Relaxed structures: BiNO4

Sheets with different numbers of (100) layers were taken from layered BiNO4, stacked as in the bulk. Indices refer to the conventional cell of the ordered crystal (Aem2). Each sheet stands free in vacuum, and its atoms and in-plane lattice relaxed.

BiNO4 (Aem2), relaxed in r2SCAN+D3(BJ) (our DFT code):
{"group": "Aem2", "cell": {"a": 9.52, "b": 5.766, "c": 5.784}, "sites": [["Bi", "4c", 0.1273, 0.25, 0.5103], ["N", "4c", 0.3565, 0.25, 0.1552], ["O", "4a", 0, 0, 0.3044], ["O", "4c", 0.4603, 0.25, 0.0399], ["O", "8d", 0.2955, 0.0628, 0.2233]]}

BiNO4 (Aem2), relaxed in r2SCAN+D3(BJ)-ATM (our DFT code):
{"group": "Aem2", "cell": {"a": 9.566, "b": 5.768, "c": 5.79}, "sites": [["Bi", "4c", 0.1267, 0.25, 0.5091], ["N", "4c", 0.3554, 0.25, 0.1557], ["O", "4a", 0, 0, 0.3038], ["O", "4c", 0.459, 0.25, 0.0413], ["O", "8d", 0.2945, 0.0628, 0.2233]]}

A sheet of BiNO4 (Aem2), 1 layer, relaxed in HSE06+D3 (VASP):
12
Lattice="4.0462 -0.0238 0 -0.0564 4.0459 0 0 0 21.854" pbc="T T F"
O 2.724 3.283 6.394
N 2.328 3.675 7.45
O 2.907 0.627 8.069
O 1.335 3.145 8.069
Bi 1.001 1.002 9.71
O 2.85 1.163 10.927
O 0.799 3.198 10.927
Bi 2.996 3.013 12.144
O 3.387 1.11 13.785
O 0.856 2.661 13.785
N 0.333 1.664 14.404
O 0.729 1.272 15.46

A sheet of BiNO4 (Aem2), 1 layer, relaxed in rVV10 (our DFT code):
12
Lattice="4.092 -0.0217 0 -0.0546 4.0917 0 0 0 21.854" pbc="T T F"
O 2.826 3.253 6.388
N 2.375 3.7 7.415
O 2.934 0.66 8.023
O 1.328 3.187 8.023
Bi 0.966 1.06 9.678
O 2.873 1.187 10.927
O 0.8 3.244 10.927
Bi 2.985 3.095 12.176
O 3.401 1.131 13.831
O 0.861 2.717 13.831
N 0.356 1.665 14.439
O 0.807 1.218 15.466

A sheet of BiNO4 (Aem2), 1 layer, relaxed in r2SCAN+D3(BJ) (our DFT code):
12
Lattice="4.0472 -0.0153 0 -0.0479 4.0469 0 0 0 21.854" pbc="T T F"
O 2.762 3.259 6.421
N 2.344 3.674 7.456
O 2.904 0.643 8.067
O 1.332 3.154 8.067
Bi 0.987 1.02 9.704
O 2.846 1.176 10.927
O 0.799 3.207 10.927
Bi 2.987 3.036 12.15
O 3.38 1.123 13.787
O 0.856 2.674 13.787
N 0.345 1.658 14.398
O 0.763 1.243 15.433

A sheet of BiNO4 (Aem2), 1 layer, relaxed in r2SCAN+D3(BJ)-ATM (our DFT code):
12
Lattice="4.0508 -0.0155 0 -0.0482 4.0506 0 0 0 21.854" pbc="T T F"
O 2.765 3.262 6.423
N 2.346 3.677 7.458
O 2.906 0.643 8.068
O 1.334 3.157 8.068
Bi 0.989 1.02 9.705
O 2.848 1.178 10.927
O 0.799 3.211 10.927
Bi 2.991 3.037 12.149
O 3.383 1.124 13.786
O 0.856 2.676 13.786
N 0.345 1.659 14.396
O 0.763 1.244 15.431

A sheet of BiNO4 (Aem2), 2 layers, relaxed in HSE06+D3 (VASP):
24
Lattice="4.0558 -0.0158 0 -0.0485 4.0555 0 0 0 31.4654" pbc="T T F"
O 2.734 3.299 6.196
N 2.334 3.695 7.25
O 2.903 0.639 7.866
O 1.34 3.167 7.866
Bi 0.997 1.015 9.503
O 2.845 1.184 10.718
O 0.794 3.221 10.718
Bi 2.999 3.036 11.931
O 3.403 1.121 13.557
O 0.861 2.663 13.557
N 0.356 1.651 14.16
O 0.783 1.227 15.191
O 2.787 3.247 16.274
N 2.359 3.671 17.305
O 2.913 0.628 17.908
O 1.351 3.157 17.908
Bi 0.996 1.016 19.534
O 2.846 1.186 20.748
O 0.792 3.22 20.748
Bi 3.001 3.035 21.962
O 3.392 1.131 23.599
O 0.851 2.675 23.599
N 0.331 1.676 24.216
O 0.731 1.279 25.269

A sheet of BiNO4 (Aem2), 2 layers, relaxed in rVV10 (our DFT code):
24
Lattice="4.1036 -0.011 0 -0.044 4.1034 0 0 0 31.4654" pbc="T T F"
O 2.836 3.276 6.328
N 2.383 3.726 7.352
O 2.93 0.676 7.958
O 1.333 3.214 7.958
Bi 0.963 1.075 9.612
O 2.871 1.21 10.858
O 0.799 3.269 10.858
Bi 2.992 3.122 12.105
O 3.423 1.144 13.744
O 0.869 2.718 13.744
N 0.382 1.651 14.333
O 0.864 1.172 15.332
O 2.894 3.219 16.134
N 2.412 3.697 17.132
O 2.943 0.661 17.721
O 1.349 3.201 17.721
Bi 0.962 1.076 19.36
O 2.873 1.212 20.607
O 0.797 3.267 20.607
Bi 2.993 3.121 21.853
O 3.407 1.157 23.507
O 0.856 2.733 23.507
N 0.353 1.68 24.114
O 0.806 1.23 25.138

A sheet of BiNO4 (Aem2), 2 layers, relaxed in r2SCAN+D3(BJ) (our DFT code):
24
Lattice="4.0646 -0.002 0 -0.0348 4.0645 0 0 0 31.4654" pbc="T T F"
O 2.774 3.293 6.447
N 2.353 3.711 7.48
O 2.898 0.664 8.09
O 1.34 3.192 8.09
Bi 0.982 1.041 9.72
O 2.839 1.21 10.939
O 0.793 3.247 10.939
Bi 2.995 3.074 12.156
O 3.411 1.14 13.767
O 0.868 2.675 13.767
N 0.383 1.635 14.351
O 0.85 1.172 15.344
O 2.865 3.203 16.121
N 2.398 3.666 17.115
O 2.917 0.642 17.699
O 1.362 3.173 17.699
Bi 0.98 1.043 19.31
O 2.843 1.214 20.527
O 0.789 3.243 20.527
Bi 2.997 3.072 21.745
O 3.389 1.159 23.376
O 0.848 2.697 23.376
N 0.338 1.679 23.985
O 0.759 1.262 25.019

A sheet of BiNO4 (Aem2), 2 layers, relaxed in r2SCAN+D3(BJ)-ATM (our DFT code):
24
Lattice="4.0682 -0.0031 0 -0.0359 4.068 0 0 0 31.4654" pbc="T T F"
O 2.783 3.288 6.434
N 2.358 3.71 7.463
O 2.901 0.662 8.071
O 1.342 3.194 8.071
Bi 0.985 1.039 9.701
O 2.842 1.211 10.918
O 0.792 3.249 10.918
Bi 2.999 3.074 12.135
O 3.412 1.143 13.749
O 0.865 2.68 13.749
N 0.379 1.641 14.335
O 0.842 1.181 15.332
O 2.858 3.213 16.134
N 2.395 3.673 17.131
O 2.917 0.644 17.717
O 1.36 3.179 17.717
Bi 0.983 1.041 19.33
O 2.845 1.214 20.547
O 0.79 3.246 20.547
Bi 3.001 3.072 21.765
O 3.394 1.158 23.394
O 0.849 2.697 23.394
N 0.342 1.677 24.002
O 0.767 1.255 25.032
